Relaxed surfaces of Ag2HgSiTeSe3 (Cm)

Miller indices refer to the conventional cell with roughly a = 8.6 Å, b = 8.5 Å, c = 7.4 Å, beta = 125.0°. A slab's termination, or an adsorbate's site, needn't be the most stable one. Unless it was free, the lattice is the bulk crystal's, which may come from another functional.

A (001) slab (6 Ag, 3 Hg, 9 Se, 3 Si and 3 Te atoms), relaxed in r2SCAN+rVV10 with the first 12 atoms held:
24
Lattice="5.9264 0 0 -0.1828 5.9236 0 0 0 30.9979" pbc="T T F"
Se 2.75 3.08 11.359
Te 0.045 5.702 11.768
Ag 1.344 1.913 13.215
Ag 3.873 4.522 13.215
Se 2.919 0.37 14.725
Se 5.464 2.995 14.725
Si 4.353 1.526 16.095
Hg 1.395 4.394 16.161
Se 5.696 0.223 17.374
Te 2.992 2.846 17.783
Ag 0.892 1.665 19.23
Ag 4.107 4.98 19.23
Ag 0.787 1.124 7.546
Ag 4.644 5.102 7.546
Se -0.006 3.235 8.655
Se 2.51 5.83 8.655
Hg 4.558 1.327 10.124
Si 1.403 4.386 10.099
Se 2.494 0.162 20.69
Se 5.658 3.426 20.69
Si 1.151 4.631 22.039
Hg 4.132 1.74 22.391
Se 2.394 3.425 23.485
Te 5.882 0.043 23.685
